Relaxed crystal structures

Mg5P2Te2 (R-3m), relaxed in r2SCAN+rVV10:
{"group": "R-3m", "cell": {"a": 4.118, "c": 42.025}, "sites": [["Mg", "3a", 0, 0, 0], ["Mg", "6c", 0, 0, 0.1442], ["Mg", "6c", 0, 0, 0.419], ["P", "6c", 0, 0, 0.2081], ["Te", "6c", 0, 0, 0.292]]}

Mg5P2Te2 (P-3m1), relaxed in r2SCAN+rVV10:
{"group": "P-3m1", "cell": {"a": 4.157, "c": 13.371}, "sites": [["Mg", "1a", 0, 0, 0], ["Mg", "2c", 0, 0, 0.2576], ["Mg", "2d", "1/3", "2/3", 0.4297], ["P", "2d", "1/3", "2/3", 0.6291], ["Te", "2d", "1/3", "2/3", 0.128]]}

Mg5P2Te2 (P42/nmc), relaxed in r2SCAN+rVV10:
{"group": "P4_2/nmc", "origin": 1, "cell": {"a": 4.359, "c": 25.343}, "sites": [["Mg", "2a", 0, 0, 0], ["Mg", "4c", 0, 0, 0.3665], ["Mg", "4c", 0, 0, 0.2421], ["P", "4d", 0, 0.5, 0.306], ["Te", "4d", 0, 0.5, 0.0669]]}

Mg5P2Te2 (P-3m1), relaxed in r2SCAN+rVV10:
{"group": "P-3m1", "cell": {"a": 4.303, "c": 14.376}, "sites": [["Mg", "1a", 0, 0, 0], ["Mg", "2d", "1/3", "2/3", 0.7724], ["Mg", "2d", "1/3", "2/3", 0.4242], ["P", "2d", "1/3", "2/3", 0.609], ["Te", "2d", "1/3", "2/3", 0.1179]]}

Mg5P2Te2 (P-3m1), relaxed in r2SCAN+rVV10:
{"group": "P-3m1", "cell": {"a": 4.159, "c": 106.944}, "sites": [["Mg", "1a", 0, 0, 0], ["Mg", "1b", 0, 0, 0.5], ["Mg", "2c", 0, 0, 0.0321], ["Mg", "2c", 0, 0, 0.0642], ["Mg", "2c", 0, 0, 0.0963], ["Mg", "2c", 0, 0, 0.1284], ["Mg", "2c", 0, 0, 0.1605], ["Mg", "2c", 0, 0, 0.1926], ["Mg", "2c", 0, 0, 0.2247], ["Mg", "2c", 0, 0, 0.2569], ["Mg", "2c", 0, 0, 0.3176], ["Mg", "2c", 0, 0, 0.3784], ["Mg", "2c", 0, 0, 0.4392], ["Mg", "2d", "1/3", "2/3", 0.7215], ["Mg", "2d", "1/3", "2/3", 0.6608], ["Mg", "2d", "1/3", "2/3", 0.6], ["Mg", "2d", "1/3", "2/3", 0.5392], ["Mg", "2d", "1/3", "2/3", 0.2961], ["Mg", "2d", "1/3", "2/3", 0.3569], ["Mg", "2d", "1/3", "2/3", 0.4176], ["Mg", "2d", "1/3", "2/3", 0.4784], ["P", "2d", "1/3", "2/3", 0.2711], ["P", "2d", "1/3", "2/3", 0.3319], ["P", "2d", "1/3", "2/3", 0.3927], ["P", "2d", "1/3", "2/3", 0.4535], ["P", "2d", "1/3", "2/3", 0.6967], ["P", "2d", "1/3", "2/3", 0.6359], ["P", "2d", "1/3", "2/3", 0.5751], ["P", "2d", "1/3", "2/3", 0.5143], ["Te", "2d", "1/3", "2/3", 0.0161], ["Te", "2d", "1/3", "2/3", 0.9518], ["Te", "2d", "1/3", "2/3", 0.0803], ["Te", "2d", "1/3", "2/3", 0.8876], ["Te", "2d", "1/3", "2/3", 0.1445], ["Te", "2d", "1/3", "2/3", 0.8234], ["Te", "2d", "1/3", "2/3", 0.2087], ["Te", "2d", "1/3", "2/3", 0.7593]]}

Mg5P2Te2 (P21/m), relaxed in r2SCAN+rVV10:
{"group": "P2_1/m", "cell": {"a": 7.48, "b": 4.242, "c": 14.546, "beta": 103.17}, "sites": [["Mg", "2e", 0.7626, 0.25, 0.0125], ["Mg", "2e", 1.0057, 0.75, 0.2046], ["Mg", "2e", 0.6481, 0.75, 0.3052], ["Mg", "2e", 0.8949, 0.25, 0.4336], ["Mg", "2e", 0.3651, 0.75, 0.4288], ["P", "2e", 0.0131, 0.75, 0.3791], ["P", "2e", 0.5427, 0.25, 0.3864], ["Te", "2e", 0.1475, 0.25, 0.121], ["Te", "2e", 0.6288, 0.75, 0.1143]]}

Mg5P2Te2 (Pbam), relaxed in r2SCAN+rVV10:
{"group": "Pbam", "cell": {"a": 6.71, "b": 16.037, "c": 4.174}, "sites": [["Mg", "2a", 0, 0, 0], ["Mg", "4g", 0.2087, 0.3433, 0], ["Mg", "4h", 0.8853, 0.4231, 0.5], ["P", "4h", 0.7686, 0.0671, 0.5], ["Te", "4g", 0.7467, 0.8298, 0]]}

Mg5P2Te2 (R-3m), relaxed in r2SCAN+rVV10:
{"group": "R-3m", "cell": {"a": 4.156, "c": 40.143}, "sites": [["Mg", "3a", 0, 0, 0], ["Mg", "6c", 0, 0, 0.1901], ["Mg", "6c", 0, 0, 0.4192], ["P", "6c", 0, 0, 0.1237], ["Te", "6c", 0, 0, 0.2906]]}

Mg5P2Te2 (P-4m2), relaxed in r2SCAN+rVV10:
{"group": "P-4m2", "cell": {"a": 4.32, "c": 12.892}, "sites": [["Mg", "1a", 0, 0, 0], ["Mg", "1b", 0.5, 0.5, 0], ["Mg", "1c", 0.5, 0.5, 0.5], ["Mg", "2e", 0, 0, 0.2351], ["P", "2g", 0, 0.5, 0.1114], ["Te", "2g", 0, 0.5, 0.6328]]}

Mg5P2Te2 (P-3m1), relaxed in r2SCAN+rVV10:
{"group": "P-3m1", "cell": {"a": 4.158, "c": 26.735}, "sites": [["Mg", "1a", 0, 0, 0], ["Mg", "1b", 0, 0, 0.5], ["Mg", "2c", 0, 0, 0.1285], ["Mg", "2c", 0, 0, 0.2572], ["Mg", "2d", "1/3", "2/3", 0.3432], ["Mg", "2d", "1/3", "2/3", 0.5863], ["P", "2d", "1/3", "2/3", 0.4428], ["P", "2d", "1/3", "2/3", 0.6861], ["Te", "2d", "1/3", "2/3", 0.1924], ["Te", "2d", "1/3", "2/3", 0.9358]]}
